Relaxed structures from a DFT study of an ordered monolayer of the sulfonic acid C12H26O3S (R-SO3H → RSO3* + ½ H2, R = dodecyl) on bare TiN(100)

They can include metastable forms, forms that only their symmetry keeps from distorting, and reference structures, such as a clean host or a free molecule. Many lattices were held, and may come from another functional. Learned potentials proposed many of the starting structures, and made any amorphous part.

A slab (12 C, 25 H, 12 N, 3 O, 1 S and 12 Ti atoms), relaxed in rev-vdW-DF2 with the first 12 atoms held:
65
Lattice="-3.3138 5.7992 0 -4.1423 -0.8285 0 0 0 42" pbc="T T F"
Ti -2.071 -0.414 1
N 0 0 1
Ti -4.557 1.243 1
N -2.485 1.657 1
N -4.971 3.314 1
Ti -2.9 3.728 1
N -2.071 -0.414 3.112
Ti 0 0 3.112
N -4.557 1.243 3.112
Ti -2.485 1.657 3.112
Ti -4.971 3.314 3.112
N -2.9 3.728 3.112
Ti -2.076 -0.395 5.23
Ti -4.551 1.227 5.233
Ti -2.899 3.725 5.246
N -2.485 1.662 5.266
N -4.97 3.314 5.252
N -3.313 5.794 5.252
N -4.549 1.263 7.318
Ti -4.972 3.314 7.254
N -5.394 5.369 7.311
Ti -2.481 1.658 7.38
N -2.899 3.724 7.376
Ti -3.314 5.797 7.356
O -0.179 0.172 9.378
O -2.258 1.464 9.5
S -1.379 0.47 10.211
O -5.342 5.055 10.659
H -3.947 2.241 10.969
H -5.639 2.481 11.434
C -0.792 1.274 11.699
C -4.711 1.952 11.709
H -4.011 -0.113 11.927
H -1.551 0.992 12.448
H -3.259 4.196 12.652
C -4.272 2.342 13.128
H -4.953 4.388 13.097
H -3.349 1.785 13.39
C -4.033 3.832 13.353
H -5.037 1.991 13.849
H -3.465 -0.602 14.385
H -1.033 0.381 14.806
C -3.624 4.143 14.794
H -2.693 3.595 15.044
C -3.419 5.632 15.064
H -4.397 3.752 15.485
H -2.901 1.216 16.107
C -3.866 -0.68 16.509
H -4.618 1.348 16.502
C -3.687 0.814 16.776
H -6.245 4.585 16.769
H -3.815 5.544 17.188
H -2.36 3.029 17.847
C -3.33 1.132 18.227
H -4.082 3.16 18.215
H -2.398 0.599 18.501
C -3.156 2.624 18.502
H -4.116 0.726 18.894
H -5.99 4.028 19.593
C -2.82 2.938 19.96
H -3.573 4.985 19.995
H -1.895 2.4 20.241
C -2.646 4.433 20.224
H -3.617 2.534 20.611
H -6.529 3.808 21.275

A slab (12 C, 25 H, 12 N, 3 O, 1 S and 12 Ti atoms), relaxed in rev-vdW-DF2 with the first 12 atoms held:
65
Lattice="-3.3138 5.7992 0 -4.1423 -0.8285 0 0 0 42" pbc="T T F"
Ti -2.071 -0.414 1
N 0 0 1
Ti -4.557 1.243 1
N -2.485 1.657 1
N -4.971 3.314 1
Ti -2.9 3.728 1
N -2.071 -0.414 3.112
Ti 0 0 3.112
N -4.557 1.243 3.112
Ti -2.485 1.657 3.112
Ti -4.971 3.314 3.112
N -2.9 3.728 3.112
Ti -4.557 1.246 5.247
Ti -2.906 3.744 5.233
Ti -5.38 5.365 5.229
N -4.143 -0.823 5.252
N -2.486 1.657 5.253
N -4.972 3.309 5.266
N -2.063 -0.398 7.311
Ti -2.485 1.657 7.256
N -2.907 3.708 7.318
Ti -0.001 0.001 7.355
N -4.558 1.246 7.377
Ti -4.977 3.313 7.382
O -7.283 4.794 9.376
O -5.197 3.513 9.502
S -6.078 4.51 10.208
O -2.122 -0.066 10.642
H -3.517 2.752 10.986
H -1.821 2.505 11.432
C -2.744 3.038 11.717
C -6.656 3.715 11.704
H -3.433 5.107 11.938
H -5.89 3.996 12.446
H -4.189 0.796 12.668
H -2.491 0.599 13.096
C -3.168 2.646 13.141
C -3.407 1.156 13.364
H -4.087 3.204 13.415
H -2.394 2.994 13.853
H -3.977 5.592 14.399
C -3.804 0.84 14.806
H -6.406 4.597 14.806
C -4.015 -0.649 15.072
H -4.729 1.392 15.067
H -3.023 1.224 15.492
H -4.553 3.781 16.118
H -2.836 3.624 16.504
C -3.559 5.662 16.52
H -1.169 0.412 16.791
C -3.758 4.171 16.784
H -3.598 -0.576 17.193
H -5.099 1.964 17.858
H -3.376 1.82 18.223
C -4.112 3.854 18.237
C -4.298 2.363 18.511
H -5.039 4.395 18.514
H -3.321 4.252 18.901
H -1.472 0.963 19.618
H -3.884 0.003 19.996
C -4.633 2.052 19.971
C -4.806 0.557 20.238
H -5.557 2.591 20.253
H -3.834 2.457 20.62
H -0.909 1.183 21.292

A slab (24 C, 50 H, 28 N, 6 O, 2 S and 28 Ti atoms), relaxed in rev-vdW-DF2 with the first 28 atoms held:
138
Lattice="-5.7992 7.4561 0 -5.7992 -3.3138 0 0 0 42" pbc="T T F"
Ti -6.214 -1.243 1
N -4.142 -0.829 1
Ti -2.071 -0.414 1
N 0 0 1
N -6.628 0.828 1
Ti -4.557 1.243 1
N -2.485 1.657 1
N -9.113 2.485 1
Ti -7.042 2.9 1
N -4.971 3.314 1
Ti -2.9 3.728 1
Ti -9.527 4.556 1
N -7.456 4.971 1
Ti -5.385 5.385 1
N -6.214 -1.243 3.112
Ti -4.142 -0.829 3.112
N -2.071 -0.414 3.112
Ti 0 0 3.112
Ti -6.628 0.828 3.112
N -4.557 1.243 3.112
Ti -2.485 1.657 3.112
Ti -9.113 2.485 3.112
N -7.042 2.9 3.112
Ti -4.971 3.314 3.112
N -2.9 3.728 3.112
N -9.527 4.557 3.112
Ti -7.456 4.971 3.112
N -5.385 5.385 3.112
Ti -6.192 -1.243 5.229
Ti -2.074 -0.417 5.232
Ti -8.682 0.43 5.233
Ti -4.578 1.226 5.223
N -2.487 1.659 5.243
Ti -7.06 2.885 5.235
N -4.972 3.313 5.243
Ti -9.541 4.558 5.234
Ti -5.368 5.404 5.214
N -4.137 -0.828 5.264
N -0.005 0.001 5.256
N -6.629 0.825 5.26
N -9.113 2.49 5.261
N -7.456 4.969 5.252
Ti -2.479 1.653 7.23
Ti -4.978 3.317 7.232
N -6.221 -1.264 7.316
N -4.551 1.269 7.32
N -9.514 4.573 7.328
Ti -7.459 4.973 7.251
N -5.396 5.37 7.289
Ti -4.145 -0.815 7.377
N -2.071 -0.412 7.36
Ti -6.636 0.828 7.371
Ti -9.107 2.479 7.373
N -7.038 2.907 7.38
N -2.91 3.714 7.366
Ti -11.595 4.141 7.365
O -11.414 3.96 9.435
O -4.283 -0.55 9.472
O -6.5 0.561 9.451
O -9.374 2.556 9.454
H -4.209 2.191 9.847
S -4.886 6.158 10.133
S -5.318 0.169 10.29
O -5.709 4.971 10.312
C -4.625 1.75 10.771
H -9.082 5.17 10.911
H -5.503 2.355 11.057
H -8.505 0.307 11.408
O -5.689 -0.567 11.477
H -8.113 3.808 11.512
H -2.695 1.146 11.563
C -10.251 3.532 11.72
C -9.009 4.419 11.716
C -3.59 1.706 11.888
H -11.149 4.098 12.016
C -3.196 3.136 12.273
H -1.723 -0.8 12.415
H -10.138 2.667 12.393
H -4.119 3.716 12.473
H -4.015 1.174 12.758
H -7.113 1.711 12.825
C -8.893 5.121 13.072
H -3.968 -1.67 13.199
H -6.736 5.257 13.16
C -7.611 5.93 13.246
H -7.201 -0.763 13.315
C -8.071 -0.106 13.486
C -7.57 1.313 13.752
H -8.955 4.37 13.885
H -6.134 -2.588 14.036
H -8.428 1.978 13.98
H -5.586 3.222 14.248
H -2.797 2.822 14.382
C -1.777 -0.792 14.587
H -2.641 -0.1 14.643
H -5.689 0.748 14.648
C -0.491 -0.012 14.845
H -5.425 6.753 14.804
C -6.554 1.396 14.89
C -6.063 2.817 15.163
H -6.932 3.474 15.366
H -7.727 5.931 15.405
H -4.816 -1.108 15.659
H -4.139 4.749 15.701
H -7 0.978 15.814
H -4.203 2.264 16.123
C -6.291 -2.598 16.189
H -1.349 1.419 16.22
C -5.081 2.907 16.331
C -5 -1.833 16.473
H -9.944 4.92 16.451
C -4.609 4.333 16.614
H -5.489 4.974 16.822
H -0.672 -0.016 17.001
H -8.44 2.919 17.096
H -5.554 2.489 17.24
H -3.456 0.309 17.308
H -8.556 0.458 17.584
C -5.022 -1.098 17.812
H -5.855 -0.367 17.81
C -3.623 4.436 17.778
C -8.922 2.546 18.02
C -3.717 -0.374 18.139
H -2.892 -1.112 18.194
H -9.788 3.21 18.199
H -5.252 -1.817 18.623
H -4.1 4.05 18.701
H -2.15 1.799 18.988
H -7.072 1.995 19.039
C -7.944 2.654 19.189
H -7.569 3.683 19.312
C -3.777 0.42 19.444
H -4.579 1.179 19.366
C -2.455 1.106 19.788
H -1.646 0.366 19.91
H -8.425 2.355 20.136
H -4.075 -0.255 20.268
H -2.525 1.684 20.723

A slab (24 C, 50 H, 28 N, 6 O, 2 S and 28 Ti atoms), relaxed in rev-vdW-DF2 with the first 28 atoms held:
138
Lattice="-5.7992 7.4561 0 -5.7992 -3.3138 0 0 0 42" pbc="T T F"
Ti -6.214 -1.243 1
N -4.142 -0.829 1
Ti -2.071 -0.414 1
N 0 0 1
N -6.628 0.828 1
Ti -4.557 1.243 1
N -2.485 1.657 1
N -9.113 2.485 1
Ti -7.042 2.9 1
N -4.971 3.314 1
Ti -2.9 3.728 1
Ti -9.527 4.556 1
N -7.456 4.971 1
Ti -5.385 5.385 1
N -6.214 -1.243 3.112
Ti -4.142 -0.829 3.112
N -2.071 -0.414 3.112
Ti 0 0 3.112
Ti -6.628 0.828 3.112
N -4.557 1.243 3.112
Ti -2.485 1.657 3.112
Ti -9.113 2.485 3.112
N -7.042 2.9 3.112
Ti -4.971 3.314 3.112
N -2.9 3.728 3.112
N -9.527 4.557 3.112
Ti -7.456 4.971 3.112
N -5.385 5.385 3.112
Ti -6.199 -1.243 5.243
Ti -2.069 -0.432 5.2
Ti -8.68 0.436 5.215
Ti -4.575 1.229 5.234
N -2.487 1.659 5.239
Ti -7.058 2.898 5.228
N -4.97 3.314 5.249
N -7.454 4.964 5.246
Ti -5.382 5.4 5.24
N -5.798 -3.311 5.272
N -4.14 -0.831 5.273
N -6.625 0.828 5.258
N -9.119 2.49 5.261
Ti -9.53 4.553 5.254
N -2.069 -0.415 7.207
Ti -2.494 1.671 7.23
Ti -4.966 3.307 7.244
Ti -4.121 -0.812 7.344
N -7.029 2.907 7.33
N -2.909 3.712 7.293
Ti -7.448 4.94 7.321
N -6.215 -1.24 7.368
Ti -0.025 0.008 7.36
Ti -6.619 0.825 7.361
N -4.549 1.256 7.371
Ti -9.124 2.486 7.366
N -9.542 4.556 7.378
N -5.384 5.377 7.357
O -0.785 -0.009 9.534
O -6.895 0.87 9.473
O -8.931 2.281 9.471
O -7.492 5.159 9.471
O -3.279 -0.414 9.571
S -1.919 -0.895 9.925
S -8.214 1.142 10.131
O -3.243 3.269 10.296
H -6.633 3.447 11.017
H -1.962 1.255 11.523
H -5.657 2.068 11.538
C -1.892 -0.922 11.705
C -7.792 1.769 11.751
C -6.555 2.66 11.788
H -2.826 -1.434 11.983
H -6.84 5.891 11.978
H -8.697 2.309 12.074
H -5.398 -2.818 12.158
C -1.758 0.493 12.296
H -7.676 0.878 12.389
H -5.853 -0.481 12.621
H -5.055 4.855 12.566
C -6.175 -2.599 12.916
H -2.532 0.632 13.069
C -6.421 3.289 13.177
H -4.264 3.441 13.252
H -7.299 3.937 13.369
C -5.144 4.102 13.374
C -5.975 -1.186 13.466
H -0.235 -0.018 13.736
H -3.861 -1.418 13.89
H -6.887 -0.87 14.012
H -6.465 2.498 13.951
H -4.449 1.045 14.086
H -9.585 3.101 14.173
C -4.776 -1.07 14.409
C -5.102 4.792 14.737
C -4.55 0.345 14.939
H -8.751 1.703 14.864
H -6.004 5.426 14.852
C -9.657 2.333 14.969
H -4.915 -1.763 15.261
H -2.425 0.119 15.3
H -5.45 0.676 15.495
H -2.966 2.571 15.488
H -5.175 4.029 15.536
C -3.325 0.468 15.846
H -8.324 4.645 15.77
C -9.641 3.022 16.332
C -3.088 1.89 16.353
H -10.547 3.651 16.435
H -7.494 3.249 16.463
C -8.399 3.88 16.567
H -6.768 -1.649 16.729
H -3.437 -0.218 16.708
H -7.362 0.813 16.919
H -3.989 2.241 16.892
H -9.716 2.258 17.13
C -1.872 2.013 17.271
H -7.023 6.162 17.397
C -7.436 0.121 17.782
C -8.386 4.565 17.932
H -9.281 5.212 18.026
H -5.303 -0.071 18.059
H -1.992 1.329 18.133
H -6.237 4.745 18.097
C -7.129 5.395 18.188
H -5.884 2.393 18.301
H -8.32 0.453 18.361
C -6.181 0.26 18.645
H -8.485 3.8 18.726
H -5.669 -3.141 19.067
C -5.957 1.687 19.145
H -6.25 -0.432 19.505
H -2.19 -0.704 19.635
C -7.118 6.072 19.559
H -5.03 1.773 19.735
H -6.794 2.022 19.78
H -4.953 6.177 19.796
C -5.829 6.847 19.827
H -7.263 5.306 20.342
H -5.841 7.336 20.815

A slab (24 C, 50 H, 28 N, 6 O, 2 S and 28 Ti atoms), relaxed in rev-vdW-DF2 with the first 28 atoms held:
138
Lattice="-5.7992 7.4561 0 -5.7992 -3.3138 0 0 0 42" pbc="T T F"
Ti -6.214 -1.243 1
N -4.142 -0.829 1
Ti -2.071 -0.414 1
N 0 0 1
N -6.628 0.828 1
Ti -4.557 1.243 1
N -2.485 1.657 1
N -9.113 2.485 1
Ti -7.042 2.9 1
N -4.971 3.314 1
Ti -2.9 3.728 1
Ti -9.527 4.556 1
N -7.456 4.971 1
Ti -5.385 5.385 1
N -6.214 -1.243 3.112
Ti -4.142 -0.829 3.112
N -2.071 -0.414 3.112
Ti 0 0 3.112
Ti -6.628 0.828 3.112
N -4.557 1.243 3.112
Ti -2.485 1.657 3.112
Ti -9.113 2.485 3.112
N -7.042 2.9 3.112
Ti -4.971 3.314 3.112
N -2.9 3.728 3.112
N -9.527 4.557 3.112
Ti -7.456 4.971 3.112
N -5.385 5.385 3.112
N -5.796 -3.312 5.237
Ti -6.221 -1.228 5.233
N -4.153 -0.831 5.246
Ti -2.09 -0.419 5.188
Ti -8.684 0.422 5.231
Ti -4.563 1.237 5.25
Ti -7.051 2.893 5.24
Ti -9.508 4.556 5.235
Ti -5.378 5.379 5.237
N -6.627 0.832 5.266
N -2.49 1.656 5.264
N -9.113 2.487 5.26
N -4.968 3.311 5.26
N -7.447 4.97 5.263
N -2.077 -0.42 7.187
Ti -11.578 4.141 7.225
Ti -4.189 -0.838 7.324
Ti -2.471 1.612 7.34
N -7.025 2.924 7.343
Ti -4.959 3.314 7.27
N -2.913 3.712 7.299
Ti -7.451 5.008 7.347
N -6.218 -1.258 7.358
Ti -6.644 0.819 7.373
N -4.564 1.249 7.377
Ti -9.11 2.516 7.36
N -9.529 4.558 7.362
N -5.377 5.392 7.366
O -3.953 -0.814 9.524
O -7.013 0.809 9.474
O -2.103 0.811 9.491
O -8.869 2.442 9.499
O -7.45 5.778 9.49
S -2.54 -0.55 9.902
S -8.308 1.199 10.12
O -3.493 3.446 10.22
H -5.832 2.142 11.089
H -6.046 7.027 11.227
C -2.358 -0.521 11.677
H -0.917 1.08 11.849
C -7.813 1.614 11.793
C -6.497 2.385 11.934
H -6.675 3.475 11.889
C -0.941 -0.016 11.981
H -8.326 5.9 12.017
H -3.15 0.134 12.076
H -8.68 2.121 12.248
H -7.725 0.619 12.258
H -3.816 2.456 12.555
H -9.986 4.04 12.676
H -5.681 0.883 13.24
C -5.805 1.986 13.244
H -6.18 5.948 13.442
C -6.209 7.051 13.357
C -4.434 2.624 13.457
H -4.541 3.724 13.543
H -4.851 -2.048 13.573
C -10.601 4.301 13.561
H -7.492 -0.869 14.05
H -6.459 2.208 14.11
H -7.894 4.186 14.119
H -1.082 -0.048 14.161
H -3.644 0.972 14.612
C -3.725 2.075 14.698
H -9.824 2.7 14.788
C -9.904 3.805 14.824
C -2.332 2.661 14.928
H -8.201 0.452 14.986
C -8.512 4.406 15.012
H -8.593 5.51 15.059
H -5.417 -0.797 15.538
H -4.351 2.257 15.594
H -5.786 4.315 15.583
H -10.527 4.033 15.71
H -1.572 1.03 16.135
C -7.446 -1.179 16.19
H -7.703 2.791 16.199
C -7.798 3.894 16.26
C -6.055 -0.588 16.419
H -6.132 0.516 16.477
C -6.417 4.508 16.473
H -6.511 5.61 16.54
H -3.339 -0.713 17.035
H -2.286 2.346 17.069
H -8.428 4.09 17.149
H -3.701 4.434 17.061
H -5.282 -2.217 17.617
H -5.611 2.877 17.64
C -5.367 -1.114 17.679
C -5.711 3.978 17.72
C -3.982 -0.513 17.915
H -4.068 0.59 17.981
C -4.334 4.592 17.956
H -4.433 5.69 18.064
H -1.246 -0.638 18.539
H -7.392 1.188 18.542
H -6.008 -0.912 18.558
H -6.349 4.158 18.607
H -3.52 2.929 19.07
H -9.014 5.312 19.108
C -3.295 -1.042 19.174
C -3.622 4.025 19.185
C -1.909 -0.437 19.397
C -8.047 1.337 19.416
H -1.969 0.658 19.515
H -8.13 2.424 19.581
H -3.937 -0.837 20.05
H -4.258 4.178 20.076
H -7.54 0.903 20.293
H -7.224 6.611 20.298
